Relaxed structures from a DFT study of HN(CH3)2 adsorbed on Rh(111)

They can include metastable forms and reference structures, such as a clean host or a free molecule. Learned potentials proposed many of the starting structures, and made any amorphous part.

A slab (C2H7NRh64), relaxed in rev-vdW-DF2 with the first 32 atoms held:
74
Lattice="10.7803 0 0 -5.3901 9.336 0 0 0 25" pbc="T T F"
Rh 0 1.556 6
Rh 2.695 1.556 6
Rh 5.39 1.556 6
Rh 8.085 1.556 6
Rh -1.347 3.89 6
Rh 1.347 3.89 6
Rh 4.043 3.89 6
Rh 6.738 3.89 6
Rh -2.695 6.224 6
Rh 0 6.224 6
Rh 2.695 6.224 6
Rh 5.39 6.224 6
Rh -4.043 8.558 6
Rh -1.348 8.558 6
Rh 1.348 8.558 6
Rh 4.043 8.558 6
Rh 1.347 0.778 8.2
Rh 4.043 0.778 8.2
Rh 6.738 0.778 8.2
Rh 9.433 0.778 8.2
Rh 0 3.112 8.2
Rh 2.695 3.112 8.2
Rh 5.39 3.112 8.2
Rh 8.085 3.112 8.2
Rh -1.347 5.446 8.2
Rh 1.347 5.446 8.2
Rh 4.043 5.446 8.2
Rh 6.738 5.446 8.2
Rh -2.695 7.78 8.2
Rh 0 7.78 8.2
Rh 2.695 7.78 8.2
Rh 5.39 7.78 8.2
Rh 2.689 0.003 10.366
Rh 5.386 0.004 10.363
Rh 8.077 0.005 10.363
Rh 10.774 0.003 10.366
Rh 1.342 2.337 10.366
Rh 4.041 2.338 10.363
Rh 6.732 2.347 10.388
Rh 9.423 2.339 10.363
Rh -0.01 4.671 10.364
Rh 2.694 4.671 10.364
Rh 5.395 4.666 10.387
Rh 8.067 4.665 10.388
Rh -1.354 7.002 10.364
Rh 1.342 7.005 10.364
Rh 4.039 7.002 10.364
Rh 6.732 7.002 10.363
Rh 5.373 1.547 12.524
Rh 8.088 1.544 12.526
Rh -0.006 1.559 12.533
Rh 2.686 1.558 12.533
Rh -1.339 3.891 12.523
Rh 1.339 3.895 12.531
Rh 4.017 3.891 12.523
Rh -2.7 6.244 12.523
Rh -0.006 6.229 12.531
Rh 2.684 6.23 12.531
Rh 5.377 6.248 12.526
Rh -4.05 8.566 12.532
Rh -1.355 8.562 12.535
Rh 1.339 8.56 12.533
Rh 4.032 8.563 12.532
Rh 6.731 3.899 12.668
N 6.717 3.776 14.835
H 6.678 2.751 14.923
H -1.958 3.738 15.065
H 4.614 3.891 15.061
H -2.724 5.331 15.335
H 5.492 5.427 15.322
C 7.95 4.25 15.501
C 5.52 4.341 15.495
H 7.904 4.044 16.585
H 5.55 4.141 16.581

A slab (C2H7NRh64), relaxed in rev-vdW-DF2 with the first 32 atoms held:
74
Lattice="10.7803 0 0 -5.3901 9.336 0 0 0 25" pbc="T T F"
Rh 0 1.556 6
Rh 2.695 1.556 6
Rh 5.39 1.556 6
Rh 8.085 1.556 6
Rh -1.347 3.89 6
Rh 1.347 3.89 6
Rh 4.043 3.89 6
Rh 6.738 3.89 6
Rh -2.695 6.224 6
Rh 0 6.224 6
Rh 2.695 6.224 6
Rh 5.39 6.224 6
Rh -4.043 8.558 6
Rh -1.348 8.558 6
Rh 1.348 8.558 6
Rh 4.043 8.558 6
Rh 1.347 0.778 8.2
Rh 4.043 0.778 8.2
Rh 6.738 0.778 8.2
Rh 9.433 0.778 8.2
Rh 0 3.112 8.2
Rh 2.695 3.112 8.2
Rh 5.39 3.112 8.2
Rh 8.085 3.112 8.2
Rh -1.347 5.446 8.2
Rh 1.347 5.446 8.2
Rh 4.043 5.446 8.2
Rh 6.738 5.446 8.2
Rh -2.695 7.78 8.2
Rh 0 7.78 8.2
Rh 2.695 7.78 8.2
Rh 5.39 7.78 8.2
Rh -0.005 0.014 10.388
Rh 2.685 0.005 10.363
Rh 5.384 0.003 10.366
Rh 8.083 0.005 10.363
Rh -1.342 2.332 10.387
Rh 1.33 2.331 10.387
Rh 4.033 2.337 10.364
Rh 6.737 2.337 10.364
Rh -0.005 4.668 10.363
Rh 2.688 4.668 10.364
Rh 5.385 4.671 10.364
Rh 8.082 4.668 10.364
Rh -1.353 7.005 10.366
Rh 1.342 7.005 10.366
Rh 4.039 7.006 10.363
Rh 6.73 7.006 10.363
Rh 2.704 1.557 12.522
Rh 5.382 1.561 12.531
Rh 8.06 1.557 12.523
Rh -1.361 3.914 12.526
Rh 1.343 3.91 12.523
Rh 4.037 3.895 12.531
Rh 6.726 3.896 12.531
Rh -2.705 6.229 12.532
Rh -0.007 6.232 12.532
Rh 2.688 6.229 12.535
Rh 5.382 6.226 12.533
Rh -4.04 8.546 12.526
Rh 4.026 8.549 12.524
Rh -1.354 8.561 12.533
Rh 1.339 8.56 12.533
Rh -0.006 1.565 12.668
N -0.016 1.444 14.835
H -0.042 0.419 14.925
H 2.09 1.433 15.063
H 8.66 1.534 15.062
H 1.304 3.017 15.331
H -1.261 3.08 15.323
C 1.212 1.935 15.499
C 9.56 1.995 15.495
H 1.168 1.731 16.584
H 9.593 1.795 16.581
